Relaxed structures: Cmcm Gd3NbO7(010) on I4/mmm Sr2TiO4(001)

1 cell of Gd3NbO7(010) on 4 of Sr2TiO4(001), with [001] along [010]; the film is strained by +4.5% and +3.3% in the plane and −2.2% along its normal. The learned potential PET-MAD placed the film on the substrate, for up to three pairs of terminations. DFT then relaxed up to 6 Å on each side of the interface, with the rest of the substrate held and the rest of the film rigid, and the same atoms of each slab alone.

The interface (24 Gd, 8 Nb, 104 O, 24 Sr and 12 Ti atoms), relaxed in r2SCAN+rVV10:
172
Lattice="7.7626 0 0 0 7.7626 0 0 0 53.76" pbc="T T F"
O 3.874 3.88 7.114
O 7.756 3.88 7.114
O 3.874 7.762 7.114
O 7.756 7.762 7.114
Sr 1.946 1.946 7.281
Sr 5.827 1.946 7.281
Sr 1.946 5.828 7.281
Sr 5.827 5.828 7.281
Ti 0.002 0.004 9.054
O 1.937 0.001 9.068
Ti 3.884 0.004 9.054
O 5.819 0.001 9.068
O 3.878 1.942 9.066
O 7.76 1.942 9.066
Ti 0.002 3.885 9.054
O 1.937 3.882 9.068
Ti 3.884 3.885 9.054
O 5.819 3.882 9.068
O 3.878 5.823 9.066
O 7.76 5.823 9.066
Sr 1.942 1.944 10.913
Sr 5.824 1.944 10.913
Sr 1.942 5.825 10.913
Sr 5.824 5.825 10.913
O 3.876 0.001 11.067
O 7.758 0.001 11.067
O 3.876 3.882 11.067
O 7.758 3.882 11.067
O 1.941 1.941 13.38
O 5.822 1.941 13.38
O 1.941 5.822 13.38
O 5.822 5.822 13.38
Sr 0 0 13.539
Sr 3.881 0 13.539
Sr 0 3.881 13.539
Sr 3.881 3.881 13.539
O 1.941 0 15.37
O 5.822 0 15.37
O 0 1.941 15.37
Ti 1.941 1.941 15.37
O 3.881 1.941 15.37
Ti 5.822 1.941 15.37
O 1.941 3.881 15.37
O 5.822 3.881 15.37
O 0 5.822 15.37
Ti 1.941 5.822 15.37
O 3.881 5.822 15.37
Ti 5.822 5.822 15.37
Sr 0 0 17.201
Sr 3.881 0 17.201
Sr 0 3.881 17.201
Sr 3.881 3.881 17.201
O 1.941 1.941 17.36
O 5.822 1.941 17.36
O 1.941 5.822 17.36
O 5.822 5.822 17.36
O 3.882 3.883 19.637
O 3.881 7.74 19.635
O 0.001 0.135 19.688
O 0.001 3.772 19.689
Sr 1.938 1.949 19.829
Sr 5.826 1.949 19.829
Sr 1.978 5.803 19.81
Sr 5.785 5.803 19.81
O 0.001 5.835 21.44
Ti 3.882 0.002 21.634
O 3.882 1.932 21.602
O 3.881 5.812 21.596
Ti 0 7.745 21.623
O 1.927 0.002 21.666
O 5.837 0.001 21.665
Ti 0.001 3.882 21.658
O 1.929 3.878 21.671
Ti 3.882 3.861 21.665
O 5.835 3.879 21.67
O 0 1.945 21.86
Sr 2.013 5.834 23.402
Sr 5.75 5.833 23.402
O 3.882 7.729 23.537
Sr 2.075 1.892 23.568
Sr 5.691 1.892 23.568
O 3.883 3.872 23.558
O 0 4.35 23.655
O 7.761 7.346 23.724
O 0.003 1.99 24.793
Gd 0.003 3.808 25.812
Gd 7.76 0.195 25.888
O 2.144 0.809 26.461
O 5.619 0.824 26.458
O 2.028 3.664 26.828
O 5.746 3.667 26.838
O 0.001 5.88 26.854
O 0.005 1.971 27.657
Nb 1.987 1.959 27.909
Nb 5.783 1.962 27.915
Gd 1.799 5.478 28.269
Gd 5.972 5.47 28.283
O 3.886 1.983 28.667
O 1.755 0.409 29.201
O 6.027 0.396 29.192
O 3.883 5.772 29.185
O 1.726 3.494 29.396
O 6.035 3.483 29.41
O 0.009 5.74 29.576
Gd 3.903 0.129 30.311
Gd 3.869 3.675 30.434
Gd 0.015 7.68 30.678
Gd 0.01 3.943 30.909
O 3.89 1.905 31.742
O 0.013 1.898 31.823
O 5.513 4.487 31.824
O 2.183 4.354 31.874
O 2.199 7.345 31.88
O 5.631 7.408 31.898
O 0.02 5.82 32.51
Gd 5.837 1.567 33.178
Gd 1.956 1.669 33.157
Nb 2.037 5.79 33.179
Nb 5.92 5.775 33.156
O 3.897 5.822 33.82
O 1.731 7.388 34.429
O 3.88 1.897 34.512
O 1.663 4.441 34.502
O 6.091 4.408 34.479
O 6.06 7.372 34.454
O 0.018 1.906 34.593
Gd 3.919 3.994 35.533
Gd 3.868 7.592 35.586
Gd 0.02 3.713 35.905
Gd 0.033 0.115 35.955
O 3.89 5.786 36.896
O 2.183 0.473 37.028
O 5.513 0.605 36.979
O 2.199 3.463 37.034
O 0.013 5.779 36.977
O 5.631 3.527 37.052
O 0.02 1.939 37.664
Nb 2.037 1.908 38.334
Nb 5.92 1.893 38.311
Gd 5.837 5.449 38.332
Gd 1.956 5.55 38.311
O 3.897 1.941 38.975
O 6.091 0.527 39.633
O 1.731 3.507 39.584
O 6.06 3.49 39.608
O 1.663 0.559 39.656
O 0.018 5.787 39.748
O 3.88 5.779 39.667
Gd 3.9 0.056 40.669
Gd 3.885 3.765 40.734
Gd 0.011 7.585 41.047
Gd 0.028 4.026 41.089
O 5.583 4.596 41.948
O 2.194 4.556 41.976
O 3.894 1.915 42.059
O 2.167 7.402 42.103
O 5.622 7.412 42.102
O 0.013 1.86 42.406
O 0.014 5.828 42.797
Gd 2.095 1.468 43.376
Gd 5.693 1.472 43.384
Nb 1.894 5.721 43.487
Nb 5.892 5.718 43.473
O 3.893 5.757 43.94
O 1.837 4.215 44.606
O 5.943 4.19 44.57
O 1.891 7.351 44.668
O 5.895 7.352 44.661
O 3.889 1.747 44.895
Gd 3.896 3.999 45.449
Gd 3.896 7.292 45.661
O 3.904 5.56 46.793

The strained slab of Cmcm Gd3NbO7(010) alone (24 Gd, 8 Nb and 56 O atoms), relaxed in r2SCAN+rVV10:
88
Lattice="7.7626 0 0 0 7.7626 0 0 0 35.84" pbc="T T F"
O 0.021 1.667 6.75
Gd 0.013 3.417 7.906
Gd 0.003 0.109 8.133
O 0.006 5.622 8.73
O 5.699 0.329 9.03
O 2.018 3.448 8.956
O 5.771 3.454 8.958
O 2.062 0.29 9.069
O 0.01 1.873 9.656
Nb 5.779 1.836 10.149
Nb 1.994 1.831 10.152
Gd 1.81 5.373 10.224
Gd 5.972 5.36 10.244
O 3.891 1.93 10.81
O 3.888 5.744 11.248
O 1.725 3.499 11.515
O 6.043 3.487 11.529
O 6.094 0.658 11.645
O 0.015 5.77 11.565
O 1.702 0.698 11.679
Gd 3.91 0.108 12.535
Gd 3.87 3.678 12.588
Gd 0.02 7.612 12.934
Gd 0.017 3.917 12.998
O 3.891 1.884 13.917
O 0.014 1.877 13.997
O 2.183 4.333 14.048
O 5.513 4.466 13.999
O 2.199 7.324 14.054
O 5.631 7.387 14.073
O 0.02 5.799 14.685
Gd 1.956 1.648 15.332
Nb 5.92 5.754 15.331
Gd 5.837 1.546 15.353
Nb 2.037 5.769 15.354
O 3.898 5.801 15.995
O 1.731 7.367 16.604
O 6.06 7.351 16.628
O 3.88 1.877 16.687
O 1.663 4.42 16.676
O 6.091 4.387 16.654
O 0.018 1.885 16.768
Gd 3.919 3.974 17.708
Gd 3.869 7.572 17.761
Gd 0.034 0.094 18.13
Gd 0.02 3.693 18.08
O 3.891 5.765 19.071
O 2.183 0.452 19.203
O 5.513 0.585 19.154
O 2.199 3.442 19.209
O 5.631 3.506 19.227
O 0.014 5.758 19.152
O 0.02 1.918 19.839
Nb 2.037 1.888 20.509
Nb 5.92 1.873 20.486
Gd 5.837 5.428 20.507
Gd 1.956 5.529 20.486
O 3.898 1.92 21.15
O 1.663 0.539 21.831
O 6.091 0.506 21.808
O 1.731 3.486 21.759
O 6.06 3.47 21.783
O 3.88 5.758 21.842
O 0.018 5.766 21.922
Gd 3.901 0.035 22.844
Gd 3.885 3.744 22.909
Gd 0.011 7.564 23.222
Gd 0.028 4.005 23.264
O 5.583 4.575 24.123
O 3.894 1.894 24.233
O 2.194 4.536 24.15
O 2.167 7.381 24.278
O 5.622 7.391 24.277
O 0.013 1.839 24.581
O 0.014 5.807 24.972
Gd 2.096 1.448 25.551
Gd 5.694 1.452 25.558
Nb 5.893 5.697 25.648
Nb 1.894 5.7 25.662
O 3.893 5.736 26.115
O 5.943 4.169 26.745
O 1.837 4.194 26.781
O 1.891 7.33 26.843
O 5.896 7.331 26.836
O 3.889 1.726 27.07
Gd 3.896 3.978 27.624
Gd 3.896 7.271 27.836
O 3.905 5.539 28.968
